Relaxed structures from a DFT study of an adlayer of atomic H on Ni(111)

They can include metastable forms and reference structures, such as a clean host or a free molecule. Learned potentials proposed many of the starting structures, and made any amorphous part.

A slab (H14Ni64, net moment 31.4 μB), relaxed in rev-vdW-DF2 with the first 32 atoms held:
78
Lattice="9.8909 0 0 -4.9455 8.5658 0 0 0 20" pbc="T T F"
Ni 0 0 6
Ni 2.473 0 6
Ni 4.946 0 6
Ni 7.418 0 6
Ni -1.236 2.141 6
Ni 1.236 2.141 6
Ni 3.709 2.141 6
Ni 6.182 2.141 6
Ni -2.473 4.283 6
Ni 0 4.283 6
Ni 2.473 4.283 6
Ni 4.946 4.283 6
Ni -3.709 6.424 6
Ni -1.236 6.424 6
Ni 1.236 6.424 6
Ni 3.709 6.424 6
Ni 0 1.428 8.019
Ni 2.473 1.428 8.019
Ni 4.946 1.428 8.019
Ni 7.418 1.428 8.019
Ni -1.236 3.569 8.019
Ni 1.236 3.569 8.019
Ni 3.709 3.569 8.019
Ni 6.182 3.569 8.019
Ni -2.473 5.71 8.019
Ni 0 5.71 8.019
Ni 2.473 5.71 8.019
Ni 4.946 5.71 8.019
Ni -3.709 7.852 8.019
Ni -1.236 7.852 8.019
Ni 1.236 7.852 8.019
Ni 3.709 7.852 8.019
Ni 1.244 0.71 10.033
Ni 3.716 0.704 10.031
Ni 6.185 0.714 10.038
Ni 8.658 0.712 10.041
Ni 0.005 2.849 10.025
Ni 2.481 2.859 10.038
Ni 4.949 2.852 10.034
Ni 7.423 2.852 10.035
Ni -1.234 4.989 10.028
Ni 1.249 4.989 10.03
Ni 3.716 4.995 10.029
Ni 6.18 4.987 10.044
Ni -2.468 7.135 10.023
Ni 0.005 7.133 10.027
Ni 2.472 7.144 10.017
Ni 4.959 7.144 10.018
Ni 1.253 2.147 12.046
Ni 0.036 4.285 12.044
Ni 1.244 6.396 12.049
Ni 3.728 6.45 12.008
Ni 3.709 2.106 12.067
Ni 6.192 2.143 12.09
Ni -1.211 2.153 12.093
Ni -2.458 4.286 12.096
Ni 2.495 4.305 12.137
Ni 4.927 4.288 12.118
Ni -1.224 6.407 12.052
Ni 6.186 6.411 12.053
Ni -2.463 8.545 12.105
Ni 0.018 8.531 12.092
Ni -4.933 8.559 12.102
Ni 2.481 8.55 12.097
H 4.956 1.409 12.94
H 7.434 1.429 12.947
H 2.47 1.436 12.951
H 0.03 1.451 12.952
H 3.692 3.428 12.971
H -1.187 3.594 12.957
H 6.19 3.589 12.963
H 1.21 4.985 13.005
H 3.784 5.206 12.997
H -2.468 5.702 12.953
H -3.716 7.818 12.963
H -1.205 7.814 12.961
H 1.25 7.8 12.964
H 3.723 7.82 12.966

A slab (H16Ni64, net moment 29.9 μB), relaxed in rev-vdW-DF2 with the first 32 atoms held:
80
Lattice="9.8909 0 0 -4.9455 8.5658 0 0 0 20" pbc="T T F"
Ni 0 0 6
Ni 2.473 0 6
Ni 4.946 0 6
Ni 7.418 0 6
Ni -1.236 2.141 6
Ni 1.236 2.141 6
Ni 3.709 2.141 6
Ni 6.182 2.141 6
Ni -2.473 4.283 6
Ni 0 4.283 6
Ni 2.473 4.283 6
Ni 4.946 4.283 6
Ni -3.709 6.424 6
Ni -1.236 6.424 6
Ni 1.236 6.424 6
Ni 3.709 6.424 6
Ni 0 1.428 8.019
Ni 2.473 1.428 8.019
Ni 4.946 1.428 8.019
Ni 7.418 1.428 8.019
Ni -1.236 3.569 8.019
Ni 1.236 3.569 8.019
Ni 3.709 3.569 8.019
Ni 6.182 3.569 8.019
Ni -2.473 5.71 8.019
Ni 0 5.71 8.019
Ni 2.473 5.71 8.019
Ni 4.946 5.71 8.019
Ni -3.709 7.852 8.019
Ni -1.236 7.852 8.019
Ni 1.236 7.852 8.019
Ni 3.709 7.852 8.019
Ni 1.241 0.711 10.03
Ni 3.714 0.711 10.03
Ni 6.187 0.711 10.03
Ni 8.66 0.711 10.03
Ni 0.005 2.852 10.03
Ni 2.478 2.852 10.03
Ni 4.95 2.852 10.03
Ni 7.423 2.852 10.03
Ni -1.231 4.994 10.03
Ni 1.241 4.994 10.03
Ni 3.714 4.994 10.03
Ni 6.187 4.994 10.03
Ni -2.468 7.135 10.03
Ni 0.005 7.135 10.03
Ni 2.478 7.135 10.03
Ni 4.951 7.135 10.03
Ni -1.225 2.135 12.081
Ni 1.248 2.135 12.081
Ni 3.721 2.135 12.081
Ni 6.193 2.135 12.081
Ni -2.461 4.276 12.081
Ni 0.012 4.276 12.081
Ni 2.484 4.276 12.081
Ni 4.957 4.276 12.082
Ni -3.697 6.418 12.081
Ni -1.225 6.418 12.081
Ni 1.248 6.418 12.081
Ni 3.721 6.418 12.081
Ni -4.934 8.559 12.082
Ni -2.461 8.559 12.081
Ni 0.012 8.559 12.081
Ni 2.484 8.559 12.081
H 0.011 1.421 12.949
H 2.484 1.421 12.949
H 4.957 1.422 12.949
H 7.429 1.421 12.949
H -1.225 3.563 12.949
H 1.248 3.563 12.949
H 3.72 3.562 12.949
H 6.193 3.563 12.949
H -2.461 5.705 12.949
H 0.011 5.704 12.949
H 2.483 5.704 12.949
H 4.956 5.702 12.949
H -3.699 7.846 12.949
H -1.225 7.846 12.949
H 1.248 7.846 12.949
H 3.721 7.847 12.949

A slab (H16Ni64, net moment 29.8 μB), relaxed in rev-vdW-DF2 with the first 32 atoms held:
80
Lattice="9.8909 0 0 -4.9455 8.5658 0 0 0 20" pbc="T T F"
Ni 0 0 6
Ni 2.473 0 6
Ni 4.946 0 6
Ni 7.418 0 6
Ni -1.236 2.141 6
Ni 1.236 2.141 6
Ni 3.709 2.141 6
Ni 6.182 2.141 6
Ni -2.473 4.283 6
Ni 0 4.283 6
Ni 2.473 4.283 6
Ni 4.946 4.283 6
Ni -3.709 6.424 6
Ni -1.236 6.424 6
Ni 1.236 6.424 6
Ni 3.709 6.424 6
Ni 0 1.428 8.019
Ni 2.473 1.428 8.019
Ni 4.946 1.428 8.019
Ni 7.418 1.428 8.019
Ni -1.236 3.569 8.019
Ni 1.236 3.569 8.019
Ni 3.709 3.569 8.019
Ni 6.182 3.569 8.019
Ni -2.473 5.71 8.019
Ni 0 5.71 8.019
Ni 2.473 5.71 8.019
Ni 4.946 5.71 8.019
Ni -3.709 7.852 8.019
Ni -1.236 7.852 8.019
Ni 1.236 7.852 8.019
Ni 3.709 7.852 8.019
Ni 1.242 0.711 10.04
Ni 3.715 0.711 10.04
Ni 6.186 0.714 10.041
Ni 8.662 0.714 10.041
Ni 0.003 2.849 10.041
Ni 2.478 2.834 10.027
Ni 4.953 2.849 10.041
Ni 7.423 2.852 10.036
Ni -1.235 4.993 10.041
Ni 1.218 4.98 10.022
Ni 3.739 4.98 10.021
Ni 6.191 4.994 10.041
Ni -2.467 7.135 10.04
Ni -0.01 7.144 10.027
Ni 4.967 7.144 10.027
Ni 2.478 7.162 10.022
H 2.482 5.705 11.178
Ni -1.225 2.135 12.093
Ni 1.247 2.135 12.104
Ni 3.723 2.134 12.104
Ni 6.195 2.135 12.094
Ni -2.461 4.275 12.094
Ni 0.012 4.277 12.108
Ni 2.485 4.25 12.084
Ni 4.957 4.277 12.108
Ni -3.696 6.416 12.104
Ni -1.225 6.416 12.104
Ni 1.226 6.43 12.087
Ni 3.743 6.43 12.084
Ni -4.934 8.56 12.104
Ni -2.461 8.559 12.095
Ni 0.013 8.56 12.104
Ni 2.484 8.558 12.108
H 0.008 1.423 12.969
H 2.484 1.417 12.968
H 4.963 1.424 12.97
H 7.43 1.425 12.966
H -1.228 3.56 12.966
H 1.25 3.58 12.977
H 3.719 3.579 12.978
H 6.195 3.561 12.965
H -2.461 5.698 12.97
H 0.028 5.697 12.979
H 4.942 5.697 12.978
H -3.694 7.847 12.968
H -1.228 7.847 12.968
H 1.262 7.835 12.979
H 3.706 7.835 12.977

A slab (H16Ni64, net moment 29.9 μB), relaxed in rev-vdW-DF2 with the first 32 atoms held:
80
Lattice="9.8909 0 0 -4.9455 8.5658 0 0 0 20" pbc="T T F"
Ni 0 0 6
Ni 2.473 0 6
Ni 4.946 0 6
Ni 7.418 0 6
Ni -1.236 2.141 6
Ni 1.236 2.141 6
Ni 3.709 2.141 6
Ni 6.182 2.141 6
Ni -2.473 4.283 6
Ni 0 4.283 6
Ni 2.473 4.283 6
Ni 4.946 4.283 6
Ni -3.709 6.424 6
Ni -1.236 6.424 6
Ni 1.236 6.424 6
Ni 3.709 6.424 6
Ni 0 1.428 8.019
Ni 2.473 1.428 8.019
Ni 4.946 1.428 8.019
Ni 7.418 1.428 8.019
Ni -1.236 3.569 8.019
Ni 1.236 3.569 8.019
Ni 3.709 3.569 8.019
Ni 6.182 3.569 8.019
Ni -2.473 5.71 8.019
Ni 0 5.71 8.019
Ni 2.473 5.71 8.019
Ni 4.946 5.71 8.019
Ni -3.709 7.852 8.019
Ni -1.236 7.852 8.019
Ni 1.236 7.852 8.019
Ni 3.709 7.852 8.019
Ni 1.244 0.714 10.041
Ni 3.715 0.711 10.035
Ni 6.187 0.71 10.037
Ni 8.658 0.708 10.034
Ni 2.476 2.848 10.041
Ni 4.95 2.842 10.041
Ni 7.424 2.849 10.032
Ni 0.006 2.852 10.03
Ni -1.228 4.995 10.032
Ni 1.243 4.996 10.034
Ni 3.688 4.978 10.032
Ni 6.21 4.981 10.02
Ni -2.459 7.141 10.041
Ni 0.006 7.135 10.037
Ni 2.47 7.14 10.043
Ni 4.951 7.166 10.032
H 4.952 5.707 11.003
Ni 0.011 0.008 12.114
Ni 1.235 2.143 12.097
Ni 3.721 2.134 12.092
Ni 6.21 2.143 12.096
Ni -1.224 2.152 12.05
Ni -2.436 4.262 12.061
Ni -0.003 4.267 12.05
Ni 2.471 4.269 12.114
Ni -1.224 6.399 12.096
Ni 1.245 6.413 12.102
Ni -2.461 8.559 12.092
Ni 0.013 8.559 12.087
Ni 2.487 8.564 12.102
Ni 4.963 4.267 12.159
Ni -3.686 6.417 12.159
Ni 3.716 6.42 12.155
H 2.479 1.424 12.956
H 4.963 1.42 12.952
H 7.45 1.449 12.96
H -0.008 1.46 12.968
H 3.707 3.546 12.984
H 1.204 3.56 12.968
H 6.245 3.551 12.979
H -2.426 5.665 12.979
H -0.003 5.672 12.96
H 2.467 5.698 12.987
H -1.221 7.841 12.952
H 1.244 7.847 12.962
H -3.691 7.866 12.984
H 3.718 7.863 12.987
H 4.956 5.704 13.068

A slab (H16Ni64, net moment 29.8 μB), relaxed in rev-vdW-DF2 with the first 32 atoms held:
80
Lattice="9.8909 0 0 -4.9455 8.5658 0 0 0 20" pbc="T T F"
Ni 0 0 6
Ni 2.473 0 6
Ni 4.946 0 6
Ni 7.418 0 6
Ni -1.236 2.141 6
Ni 1.236 2.141 6
Ni 3.709 2.141 6
Ni 6.182 2.141 6
Ni -2.473 4.283 6
Ni 0 4.283 6
Ni 2.473 4.283 6
Ni 4.946 4.283 6
Ni -3.709 6.424 6
Ni -1.236 6.424 6
Ni 1.236 6.424 6
Ni 3.709 6.424 6
Ni 0 1.428 8.019
Ni 2.473 1.428 8.019
Ni 4.946 1.428 8.019
Ni 7.418 1.428 8.019
Ni -1.236 3.569 8.019
Ni 1.236 3.569 8.019
Ni 3.709 3.569 8.019
Ni 6.182 3.569 8.019
Ni -2.473 5.71 8.019
Ni 0 5.71 8.019
Ni 2.473 5.71 8.019
Ni 4.946 5.71 8.019
Ni -3.709 7.852 8.019
Ni -1.236 7.852 8.019
Ni 1.236 7.852 8.019
Ni 3.709 7.852 8.019
Ni 1.242 0.704 10.03
Ni 3.715 0.71 10.037
Ni 6.185 0.714 10.039
Ni 8.661 0.714 10.041
Ni 0.001 2.848 10.032
Ni 2.478 2.843 10.033
Ni 4.952 2.849 10.041
Ni 7.422 2.852 10.039
Ni -1.24 4.996 10.034
Ni 1.215 4.979 10.022
Ni 3.748 4.981 10.02
Ni 6.191 4.994 10.044
Ni -2.467 7.134 10.04
Ni -0.002 7.14 10.04
Ni 4.959 7.14 10.044
Ni 2.478 7.168 10.029
H 2.481 5.719 10.99
Ni 7.429 0.003 12.104
Ni -1.212 2.142 12.096
Ni 3.708 2.141 12.097
Ni 6.193 2.134 12.094
Ni 1.246 2.15 12.05
Ni -2.459 4.273 12.104
Ni 0.014 4.261 12.061
Ni 2.466 4.258 12.099
Ni 4.961 4.269 12.112
Ni -3.697 6.415 12.1
Ni -1.222 6.412 12.103
Ni -4.934 8.563 12.103
Ni -2.462 8.562 12.096
Ni 0.012 8.559 12.093
Ni 1.24 6.402 12.152
Ni 3.723 6.417 12.157
H 0.03 1.45 12.961
H 2.463 1.448 12.957
H 4.95 1.422 12.957
H 7.433 1.43 12.964
H -1.197 3.558 12.969
H 3.694 3.553 12.976
H 6.197 3.552 12.974
H -2.463 5.704 12.97
H 0.013 5.662 12.98
H 4.972 5.696 12.987
H -3.696 7.846 12.965
H -1.222 7.848 12.964
H 1.246 7.855 12.973
H 3.719 7.864 12.984
H 2.459 5.663 13.055

A slab (H20Ni64, net moment 27.5 μB), relaxed in rev-vdW-DF2 with the first 32 atoms held:
84
Lattice="9.8909 0 0 -4.9455 8.5658 0 0 0 20" pbc="T T F"
Ni 0 0 6
Ni 2.473 0 6
Ni 4.946 0 6
Ni 7.418 0 6
Ni -1.236 2.141 6
Ni 1.236 2.141 6
Ni 3.709 2.141 6
Ni 6.182 2.141 6
Ni -2.473 4.283 6
Ni 0 4.283 6
Ni 2.473 4.283 6
Ni 4.946 4.283 6
Ni -3.709 6.424 6
Ni -1.236 6.424 6
Ni 1.236 6.424 6
Ni 3.709 6.424 6
Ni 0 1.428 8.019
Ni 2.473 1.428 8.019
Ni 4.946 1.428 8.019
Ni 7.418 1.428 8.019
Ni -1.236 3.569 8.019
Ni 1.236 3.569 8.019
Ni 3.709 3.569 8.019
Ni 6.182 3.569 8.019
Ni -2.473 5.71 8.019
Ni 0 5.71 8.019
Ni 2.473 5.71 8.019
Ni 4.946 5.71 8.019
Ni -3.709 7.852 8.019
Ni -1.236 7.852 8.019
Ni 1.236 7.852 8.019
Ni 3.709 7.852 8.019
Ni 3.723 0.748 10.036
Ni 6.196 0.715 10.042
Ni 8.651 0.719 10.044
Ni 1.234 0.752 10.038
Ni 4.951 2.844 10.048
Ni 7.426 2.841 10.044
Ni 0.005 2.853 10.046
Ni 2.475 2.856 10.049
Ni -1.201 4.968 10.038
Ni 1.242 4.992 10.05
Ni 3.683 4.976 10.036
Ni 6.186 4.958 10.034
Ni -2.462 7.139 10.031
Ni 0.041 7.124 10.036
Ni 2.471 7.14 10.049
Ni 4.918 7.153 10.034
H -2.451 5.682 11.02
H 4.922 5.696 11.015
H -3.721 7.887 11.017
H -1.211 7.868 11.012
Ni -1.221 2.137 12.1
Ni 1.249 2.147 12.116
Ni 3.718 2.146 12.113
Ni 6.194 2.137 12.098
Ni 0.021 4.273 12.117
Ni 2.474 4.272 12.116
Ni 1.256 6.41 12.116
Ni 2.487 8.557 12.1
Ni 0.008 0.005 12.174
Ni 2.484 0.006 12.235
Ni -2.452 4.267 12.172
Ni 4.948 4.266 12.172
Ni -1.214 6.41 12.233
Ni 3.708 6.414 12.174
Ni 0.019 8.562 12.155
Ni 6.186 6.412 12.309
H 0.006 1.449 12.996
H 4.962 1.439 12.982
H 7.43 1.421 12.963
H 2.484 1.466 13.014
H -1.205 3.544 12.995
H 6.193 3.538 13.006
H 1.246 3.563 12.994
H 3.699 3.555 13.003
H 0.05 5.683 13.017
H 2.465 5.691 13.006
H 1.267 7.842 12.985
H 3.7 7.858 13.009
H -2.44 5.671 13.136
H 4.913 5.679 13.121
H -3.716 7.88 13.136
H -1.2 7.86 13.11

A slab (H20Ni64, net moment 27.4 μB), relaxed in rev-vdW-DF2 with the first 32 atoms held:
84
Lattice="9.8909 0 0 -4.9455 8.5658 0 0 0 20" pbc="T T F"
Ni 0 0 6
Ni 2.473 0 6
Ni 4.946 0 6
Ni 7.418 0 6
Ni -1.236 2.141 6
Ni 1.236 2.141 6
Ni 3.709 2.141 6
Ni 6.182 2.141 6
Ni -2.473 4.283 6
Ni 0 4.283 6
Ni 2.473 4.283 6
Ni 4.946 4.283 6
Ni -3.709 6.424 6
Ni -1.236 6.424 6
Ni 1.236 6.424 6
Ni 3.709 6.424 6
Ni 0 1.428 8.019
Ni 2.473 1.428 8.019
Ni 4.946 1.428 8.019
Ni 7.418 1.428 8.019
Ni -1.236 3.569 8.019
Ni 1.236 3.569 8.019
Ni 3.709 3.569 8.019
Ni 6.182 3.569 8.019
Ni -2.473 5.71 8.019
Ni 0 5.71 8.019
Ni 2.473 5.71 8.019
Ni 4.946 5.71 8.019
Ni -3.709 7.852 8.019
Ni -1.236 7.852 8.019
Ni 1.236 7.852 8.019
Ni 3.709 7.852 8.019
Ni 3.716 0.737 10.035
Ni 6.199 0.713 10.045
Ni 8.659 0.715 10.042
Ni 0.004 2.849 10.046
Ni 2.448 2.838 10.037
Ni 4.978 2.829 10.04
Ni 7.429 2.84 10.047
Ni -1.201 4.969 10.036
Ni 3.689 5.008 10.031
Ni 6.192 4.968 10.032
Ni 0.041 7.124 10.033
Ni 2.473 7.143 10.048
Ni -2.484 7.153 10.029
Ni 4.941 7.174 10.039
Ni 1.232 0.719 10.051
Ni 1.236 4.995 10.052
H 3.708 3.553 11.013
H -2.458 5.698 11.013
H 4.945 5.728 11.016
H -1.222 7.863 11.005
Ni 0.013 0.003 12.115
Ni -1.222 2.135 12.1
Ni 1.24 2.131 12.116
Ni 6.203 2.132 12.115
Ni 0.022 4.27 12.116
Ni 1.259 6.411 12.116
Ni 2.488 8.559 12.1
Ni 2.479 0.007 12.172
Ni 3.721 2.138 12.172
Ni -2.452 4.264 12.172
Ni 2.471 4.274 12.175
Ni 4.953 4.27 12.236
Ni -3.704 6.416 12.234
Ni -1.218 6.414 12.214
Ni 3.716 6.43 12.175
Ni 0.021 8.563 12.154
H 0.003 1.426 12.984
H 2.467 1.436 13.016
H 4.976 1.425 13.006
H 7.439 1.416 12.973
H -1.204 3.545 12.995
H 1.229 3.548 13.006
H 6.213 3.533 13.029
H 0.043 5.687 13.006
H 2.472 5.713 13.018
H 1.267 7.841 12.985
H -3.713 7.875 13.028
H 3.717 7.874 12.996
H 3.699 3.553 13.105
H -2.453 5.686 13.109
H 4.935 5.714 13.12
H -1.217 7.863 13.084

A slab (H20Ni64, net moment 27.5 μB), relaxed in rev-vdW-DF2 with the first 32 atoms held:
84
Lattice="9.8909 0 0 -4.9455 8.5658 0 0 0 20" pbc="T T F"
Ni 0 0 6
Ni 2.473 0 6
Ni 4.946 0 6
Ni 7.418 0 6
Ni -1.236 2.141 6
Ni 1.236 2.141 6
Ni 3.709 2.141 6
Ni 6.182 2.141 6
Ni -2.473 4.283 6
Ni 0 4.283 6
Ni 2.473 4.283 6
Ni 4.946 4.283 6
Ni -3.709 6.424 6
Ni -1.236 6.424 6
Ni 1.236 6.424 6
Ni 3.709 6.424 6
Ni 0 1.428 8.019
Ni 2.473 1.428 8.019
Ni 4.946 1.428 8.019
Ni 7.418 1.428 8.019
Ni -1.236 3.569 8.019
Ni 1.236 3.569 8.019
Ni 3.709 3.569 8.019
Ni 6.182 3.569 8.019
Ni -2.473 5.71 8.019
Ni 0 5.71 8.019
Ni 2.473 5.71 8.019
Ni 4.946 5.71 8.019
Ni -3.709 7.852 8.019
Ni -1.236 7.852 8.019
Ni 1.236 7.852 8.019
Ni 3.709 7.852 8.019
Ni 1.231 0.723 10.049
Ni 3.711 0.742 10.037
Ni 6.194 0.707 10.045
Ni 8.659 0.712 10.046
Ni 4.923 2.832 10.04
Ni 7.45 2.827 10.035
Ni 0.008 2.851 10.045
Ni 2.468 2.854 10.049
Ni -1.197 4.975 10.041
Ni 1.241 4.991 10.049
Ni 3.676 4.984 10.039
Ni 6.183 4.992 10.03
Ni 0.039 7.124 10.032
Ni 2.473 7.141 10.045
Ni -2.485 7.157 10.034
Ni 4.937 7.174 10.04
H 6.184 3.54 11.014
H -2.455 5.712 11.022
H 4.926 5.725 11.017
H -1.22 7.864 11.005
Ni 0.011 0.005 12.117
Ni -1.217 2.133 12.111
Ni 1.246 2.138 12.105
Ni 3.707 2.143 12.124
Ni 0.018 4.271 12.116
Ni 2.472 4.271 12.117
Ni 1.254 6.411 12.11
Ni 2.486 8.56 12.1
Ni 2.475 0.009 12.174
Ni 6.191 2.131 12.159
Ni -2.453 4.271 12.235
Ni 4.942 4.271 12.239
Ni -1.223 6.416 12.22
Ni 3.712 6.422 12.163
Ni 0.015 8.565 12.153
Ni -3.708 6.427 12.251
H 0.012 1.428 12.985
H 2.471 1.446 13.006
H 4.941 1.427 13.004
H 7.444 1.409 12.985
H -1.189 3.538 13.015
H 3.677 3.549 13.025
H 1.244 3.557 12.989
H 0.043 5.69 13.007
H 2.468 5.697 12.997
H 1.264 7.84 12.981
H -3.718 7.887 13.039
H 3.714 7.867 12.99
H 6.192 3.538 13.114
H -2.457 5.705 13.136
H 4.924 5.715 13.124
H -1.22 7.868 13.088

A slab (H20Ni64, net moment 27.6 μB), relaxed in rev-vdW-DF2 with the first 32 atoms held:
84
Lattice="9.8909 0 0 -4.9455 8.5658 0 0 0 20" pbc="T T F"
Ni 0 0 6
Ni 2.473 0 6
Ni 4.946 0 6
Ni 7.418 0 6
Ni -1.236 2.141 6
Ni 1.236 2.141 6
Ni 3.709 2.141 6
Ni 6.182 2.141 6
Ni -2.473 4.283 6
Ni 0 4.283 6
Ni 2.473 4.283 6
Ni 4.946 4.283 6
Ni -3.709 6.424 6
Ni -1.236 6.424 6
Ni 1.236 6.424 6
Ni 3.709 6.424 6
Ni 0 1.428 8.019
Ni 2.473 1.428 8.019
Ni 4.946 1.428 8.019
Ni 7.418 1.428 8.019
Ni -1.236 3.569 8.019
Ni 1.236 3.569 8.019
Ni 3.709 3.569 8.019
Ni 6.182 3.569 8.019
Ni -2.473 5.71 8.019
Ni 0 5.71 8.019
Ni 2.473 5.71 8.019
Ni 4.946 5.71 8.019
Ni -3.709 7.852 8.019
Ni -1.236 7.852 8.019
Ni 1.236 7.852 8.019
Ni 3.709 7.852 8.019
Ni 1.228 0.718 10.048
Ni 3.69 0.725 10.033
Ni 6.222 0.691 10.036
Ni 8.667 0.707 10.044
Ni 0.012 2.848 10.044
Ni 7.458 2.832 10.036
Ni 2.465 2.86 10.048
Ni 4.926 2.866 10.033
Ni -1.196 4.974 10.036
Ni 1.249 4.99 10.044
Ni 3.701 5.001 10.048
Ni 6.163 5.008 10.033
Ni -2.492 7.149 10.033
Ni 0.04 7.115 10.036
Ni 2.485 7.131 10.044
Ni 4.938 7.143 10.048
H 4.956 1.422 11.013
H 6.192 3.563 11.013
H -2.463 5.705 11.013
H -1.226 7.846 11.013
Ni -1.213 2.128 12.109
Ni 1.25 2.133 12.105
Ni 0.023 4.269 12.109
Ni 2.487 4.275 12.105
Ni 1.26 6.411 12.109
Ni 3.723 6.416 12.105
Ni -4.931 8.558 12.105
Ni 2.496 8.552 12.109
Ni 2.471 0.001 12.187
Ni 3.708 2.142 12.187
Ni 6.198 2.132 12.219
Ni -2.457 4.274 12.219
Ni 4.944 4.284 12.187
Ni -3.711 6.425 12.187
Ni -1.22 6.415 12.219
Ni 0.016 8.557 12.219
H 0.017 1.418 12.976
H 2.456 1.437 13.027
H 7.466 1.4 13.001
H -1.189 3.542 13.001
H 1.253 3.559 12.976
H 3.693 3.578 13.027
H 0.048 5.683 13.001
H 2.49 5.701 12.976
H 4.929 5.72 13.027
H 1.284 7.824 13.001
H 3.726 7.842 12.976
H -3.725 7.861 13.027
H 4.946 1.427 13.111
H 6.182 3.569 13.111
H -2.472 5.71 13.111
H -1.236 7.852 13.111
